Relaxed surfaces of Pt3W (P-3m1)

Miller indices refer to the conventional cell with roughly a = 2.8 Å, c = 18.0 Å. A slab's termination, or an adsorbate's site, needn't be the most stable one. Unless it was free, the lattice is the bulk crystal's, which may come from another functional.

A (0001) slab (6 Pt and 2 W atoms), relaxed in r2SCAN:
8
Lattice="2.802 0 0 -1.401 2.4266 0 0 0 30.5178" pbc="T T F"
Pt 0 1.618 7.373
Pt 1.401 0.809 9.736
W 0 0 11.868
Pt 1.401 0.809 14.053
Pt 0 1.618 16.465
W 0 0 18.65
Pt 0 1.618 20.782
Pt 1.401 0.809 23.145

A (0001) slab with H added as an adsorbate (1 H, 42 Pt and 14 W atoms), relaxed in r2SCAN with the first 28 atoms held:
57
Lattice="-1.401 7.2798 0 -7.0049 2.4266 0 0 0 30.5178" pbc="T T F"
Pt -2.802 1.618 6.123
Pt -7.005 4.044 6.123
Pt -4.203 4.044 6.123
Pt -1.401 4.044 6.123
Pt -5.604 6.471 6.123
Pt -2.802 6.471 6.123
Pt -7.005 8.897 6.123
Pt -1.401 0.809 8.486
Pt -5.604 3.235 8.486
Pt -2.802 3.235 8.486
Pt -7.005 5.662 8.486
Pt -4.203 5.662 8.486
Pt -1.401 5.662 8.486
Pt -5.604 8.089 8.486
W 0 0 10.618
W -4.203 2.427 10.618
W -1.401 2.427 10.618
W -5.604 4.853 10.618
W -2.802 4.853 10.618
W -7.005 7.28 10.618
W -4.203 7.28 10.618
Pt -1.401 0.809 12.803
Pt -5.604 3.235 12.803
Pt -2.802 3.235 12.803
Pt -7.005 5.662 12.803
Pt -4.203 5.662 12.803
Pt -1.401 5.662 12.803
Pt -5.604 8.089 12.803
Pt -2.803 1.618 15.215
Pt -7.005 4.044 15.213
Pt -4.202 4.045 15.215
Pt -1.401 4.044 15.215
Pt -5.604 6.471 15.216
Pt -2.802 6.471 15.213
Pt -7.005 8.897 15.213
W 0 0 17.4
W -4.205 2.427 17.394
W -1.4 2.425 17.394
W -5.606 4.851 17.395
W -2.801 4.855 17.394
W -7.006 7.282 17.395
W -4.201 7.279 17.395
Pt -2.803 1.618 19.525
Pt -7.007 4.048 19.536
Pt -4.202 4.045 19.525
Pt -1.4 4.043 19.525
Pt -5.604 6.471 19.522
Pt -2.804 6.468 19.536
Pt -7.001 8.897 19.536
Pt -1.449 0.839 21.913
Pt -2.802 3.235 21.881
Pt -5.554 3.262 21.913
Pt -1.403 5.606 21.913
Pt -7.003 5.688 21.881
Pt -4.227 5.651 21.881
Pt -5.582 8.074 21.881
H 0 0 22.653

A (0001) slab with H added as an adsorbate (1 H, 42 Pt and 14 W atoms), relaxed in r2SCAN with the first 28 atoms held:
57
Lattice="-1.401 7.2798 0 -7.0049 2.4266 0 0 0 30.5178" pbc="T T F"
Pt -2.802 1.618 6.123
Pt -7.005 4.044 6.123
Pt -4.203 4.044 6.123
Pt -1.401 4.044 6.123
Pt -5.604 6.471 6.123
Pt -2.802 6.471 6.123
Pt -7.005 8.897 6.123
Pt -1.401 0.809 8.486
Pt -5.604 3.235 8.486
Pt -2.802 3.235 8.486
Pt -7.005 5.662 8.486
Pt -4.203 5.662 8.486
Pt -1.401 5.662 8.486
Pt -5.604 8.089 8.486
W 0 0 10.618
W -4.203 2.427 10.618
W -1.401 2.427 10.618
W -5.604 4.853 10.618
W -2.802 4.853 10.618
W -7.005 7.28 10.618
W -4.203 7.28 10.618
Pt -1.401 0.809 12.803
Pt -5.604 3.235 12.803
Pt -2.802 3.235 12.803
Pt -7.005 5.662 12.803
Pt -4.203 5.662 12.803
Pt -1.401 5.662 12.803
Pt -5.604 8.089 12.803
Pt -2.802 1.618 15.21
Pt -7.006 4.044 15.211
Pt -4.203 4.044 15.211
Pt -1.401 4.044 15.212
Pt -5.604 6.471 15.211
Pt -2.802 6.471 15.212
Pt -7.005 8.898 15.212
W 0 0 17.393
W -4.202 2.425 17.397
W -1.402 2.427 17.397
W -5.604 4.853 17.391
W -2.802 4.853 17.393
W -7.005 7.28 17.393
W -4.202 7.281 17.397
Pt -2.802 1.618 19.539
Pt -7.004 4.048 19.525
Pt -4.206 4.043 19.525
Pt -1.398 4.044 19.528
Pt -5.601 6.468 19.525
Pt -2.804 6.469 19.528
Pt -7.006 8.9 19.528
Pt -1.358 0.786 21.916
Pt -5.625 3.247 21.881
Pt -2.803 3.284 21.916
Pt -4.203 5.638 21.881
Pt -6.984 5.674 21.881
Pt -1.401 5.662 21.885
Pt -5.645 8.063 21.916
H -2.802 1.618 22.686

A (0001) slab with H added as an adsorbate (1 H, 42 Pt and 14 W atoms), relaxed in r2SCAN with the first 28 atoms held:
57
Lattice="-1.401 7.2798 0 -7.0049 2.4266 0 0 0 30.5178" pbc="T T F"
Pt -2.802 1.618 6.123
Pt -7.005 4.044 6.123
Pt -4.203 4.044 6.123
Pt -1.401 4.044 6.123
Pt -5.604 6.471 6.123
Pt -2.802 6.471 6.123
Pt -7.005 8.897 6.123
Pt -1.401 0.809 8.486
Pt -5.604 3.235 8.486
Pt -2.802 3.235 8.486
Pt -7.005 5.662 8.486
Pt -4.203 5.662 8.486
Pt -1.401 5.662 8.486
Pt -5.604 8.089 8.486
W 0 0 10.618
W -4.203 2.427 10.618
W -1.401 2.427 10.618
W -5.604 4.853 10.618
W -2.802 4.853 10.618
W -7.005 7.28 10.618
W -4.203 7.28 10.618
Pt -1.401 0.809 12.803
Pt -5.604 3.235 12.803
Pt -2.802 3.235 12.803
Pt -7.005 5.662 12.803
Pt -4.203 5.662 12.803
Pt -1.401 5.662 12.803
Pt -5.604 8.089 12.803
Pt -2.805 1.618 15.215
Pt -7.007 4.044 15.214
Pt -4.202 4.046 15.214
Pt -1.401 4.044 15.211
Pt -5.603 6.468 15.215
Pt -2.8 6.473 15.215
Pt -7.004 8.896 15.214
W -6.999 2.429 17.408
W -4.208 2.431 17.408
W -1.402 2.425 17.384
W -5.605 4.846 17.408
W -2.803 4.855 17.384
W -7.003 7.28 17.384
W -4.203 7.28 17.393
Pt -2.791 1.62 19.525
Pt -1.401 4.044 19.515
Pt -5.611 6.479 19.525
Pt -2.806 6.461 19.525
Pt -7.015 4.048 19.552
Pt -4.195 4.051 19.552
Pt -7.003 8.887 19.552
Pt -1.412 0.803 21.876
Pt -5.604 3.235 21.95
Pt -2.79 3.24 21.875
Pt -1.403 5.649 21.875
Pt -7.015 5.67 21.875
Pt -4.202 5.675 21.876
Pt -5.593 8.082 21.876
H -5.604 3.235 23.484

A (0001) slab with OH added as an adsorbate (1 H, 1 O, 42 Pt and 14 W atoms), relaxed in r2SCAN with the first 28 atoms held:
58
Lattice="-1.401 7.2798 0 -7.0049 2.4266 0 0 0 30.5178" pbc="T T F"
Pt -2.802 1.618 6.123
Pt -7.005 4.044 6.123
Pt -4.203 4.044 6.123
Pt -1.401 4.044 6.123
Pt -5.604 6.471 6.123
Pt -2.802 6.471 6.123
Pt -7.005 8.897 6.123
Pt -1.401 0.809 8.486
Pt -5.604 3.235 8.486
Pt -2.802 3.235 8.486
Pt -7.005 5.662 8.486
Pt -4.203 5.662 8.486
Pt -1.401 5.662 8.486
Pt -5.604 8.089 8.486
W 0 0 10.618
W -4.203 2.427 10.618
W -1.401 2.427 10.618
W -5.604 4.853 10.618
W -2.802 4.853 10.618
W -7.005 7.28 10.618
W -4.203 7.28 10.618
Pt -1.401 0.809 12.803
Pt -5.604 3.235 12.803
Pt -2.802 3.235 12.803
Pt -7.005 5.662 12.803
Pt -4.203 5.662 12.803
Pt -1.401 5.662 12.803
Pt -5.604 8.089 12.803
Pt -2.797 1.616 15.218
Pt -7.006 4.043 15.215
Pt -4.203 4.042 15.213
Pt -1.399 4.044 15.217
Pt -5.601 6.474 15.214
Pt -2.801 6.467 15.216
Pt -7.002 8.898 15.215
W -4.204 2.427 17.403
W -1.402 2.432 17.399
W -2.802 4.847 17.401
W -5.601 4.861 17.381
W -7.002 7.277 17.395
W -4.208 7.281 17.403
W -8.403 9.701 17.388
Pt -2.799 1.617 19.543
Pt -6.995 4.052 19.506
Pt -4.221 4.058 19.53
Pt -2.796 6.469 19.52
Pt -7.016 8.893 19.529
Pt -1.45 4.012 19.559
Pt -5.609 6.528 19.555
Pt -5.588 3.206 21.837
Pt -1.269 0.734 21.854
Pt -6.884 5.614 21.879
Pt -4.1 5.585 21.89
Pt -1.322 5.602 21.876
Pt -2.647 3.207 21.96
Pt -5.491 7.964 21.961
O -3.445 1.991 23.538
H -4.236 2.441 23.871

A (0001) slab with OH added as an adsorbate (1 H, 1 O, 42 Pt and 14 W atoms), relaxed in r2SCAN with the first 28 atoms held:
58
Lattice="-1.401 7.2798 0 -7.0049 2.4266 0 0 0 30.5178" pbc="T T F"
Pt -2.802 1.618 6.123
Pt -7.005 4.044 6.123
Pt -4.203 4.044 6.123
Pt -1.401 4.044 6.123
Pt -5.604 6.471 6.123
Pt -2.802 6.471 6.123
Pt -7.005 8.897 6.123
Pt -1.401 0.809 8.486
Pt -5.604 3.235 8.486
Pt -2.802 3.235 8.486
Pt -7.005 5.662 8.486
Pt -4.203 5.662 8.486
Pt -1.401 5.662 8.486
Pt -5.604 8.089 8.486
W 0 0 10.618
W -4.203 2.427 10.618
W -1.401 2.427 10.618
W -5.604 4.853 10.618
W -2.802 4.853 10.618
W -7.005 7.28 10.618
W -4.203 7.28 10.618
Pt -1.401 0.809 12.803
Pt -5.604 3.235 12.803
Pt -2.802 3.235 12.803
Pt -7.005 5.662 12.803
Pt -4.203 5.662 12.803
Pt -1.401 5.662 12.803
Pt -5.604 8.089 12.803
Pt -2.808 1.619 15.215
Pt -7.007 4.043 15.219
Pt -4.202 4.047 15.218
Pt -1.401 4.044 15.208
Pt -5.603 6.466 15.215
Pt -2.799 6.475 15.216
Pt -7.004 8.896 15.219
W -6.997 2.43 17.416
W -4.209 2.431 17.415
W -1.405 2.425 17.381
W -5.606 4.846 17.415
W -2.801 4.856 17.38
W -7.004 7.277 17.38
W -4.204 7.28 17.39
Pt -2.789 1.619 19.522
Pt -1.399 4.042 19.507
Pt -5.615 6.484 19.521
Pt -2.805 6.46 19.521
Pt -7.001 4.038 19.565
Pt -4.201 4.052 19.558
Pt -7 8.903 19.564
Pt -1.437 0.792 21.872
Pt -5.623 3.231 21.947
Pt -2.792 3.235 21.869
Pt -1.422 5.632 21.868
Pt -7.039 5.678 21.871
Pt -4.216 5.681 21.874
Pt -5.597 8.069 21.873
O -5.649 3.205 23.915
H -4.942 3.796 24.209

A (0001) slab with OH added as an adsorbate (1 H, 1 O, 42 Pt and 14 W atoms), relaxed in r2SCAN with the first 28 atoms held:
58
Lattice="-1.401 7.2798 0 -7.0049 2.4266 0 0 0 30.5178" pbc="T T F"
Pt -2.802 1.618 6.123
Pt -7.005 4.044 6.123
Pt -4.203 4.044 6.123
Pt -1.401 4.044 6.123
Pt -5.604 6.471 6.123
Pt -2.802 6.471 6.123
Pt -7.005 8.897 6.123
Pt -1.401 0.809 8.486
Pt -5.604 3.235 8.486
Pt -2.802 3.235 8.486
Pt -7.005 5.662 8.486
Pt -4.203 5.662 8.486
Pt -1.401 5.662 8.486
Pt -5.604 8.089 8.486
W 0 0 10.618
W -4.203 2.427 10.618
W -1.401 2.427 10.618
W -5.604 4.853 10.618
W -2.802 4.853 10.618
W -7.005 7.28 10.618
W -4.203 7.28 10.618
Pt -1.401 0.809 12.803
Pt -5.604 3.235 12.803
Pt -2.802 3.235 12.803
Pt -7.005 5.662 12.803
Pt -4.203 5.662 12.803
Pt -1.401 5.662 12.803
Pt -5.604 8.089 12.803
Pt -2.802 1.618 15.216
Pt -7.005 4.045 15.213
Pt -4.203 4.044 15.216
Pt -1.401 4.045 15.216
Pt -5.604 6.471 15.217
Pt -2.802 6.471 15.213
Pt -7.005 8.897 15.213
W 0 0 17.405
W -4.203 2.428 17.39
W -1.402 2.425 17.39
W -5.609 4.849 17.395
W -2.8 4.853 17.39
W -7.006 7.286 17.395
W -4.197 7.278 17.395
Pt -2.778 1.604 19.525
Pt -4.227 4.031 19.525
Pt -7.013 4.05 19.545
Pt -1.401 4.072 19.525
Pt -5.604 6.471 19.516
Pt -2.803 6.461 19.545
Pt -6.996 8.902 19.545
Pt -2.802 3.235 21.863
Pt -6.975 5.593 21.869
Pt -4.158 5.723 21.869
Pt -5.679 8.097 21.869
Pt -1.625 0.906 21.96
Pt -5.408 3.381 21.96
Pt -1.373 5.419 21.96
O 0 0 23.054
H 0 0 24.017
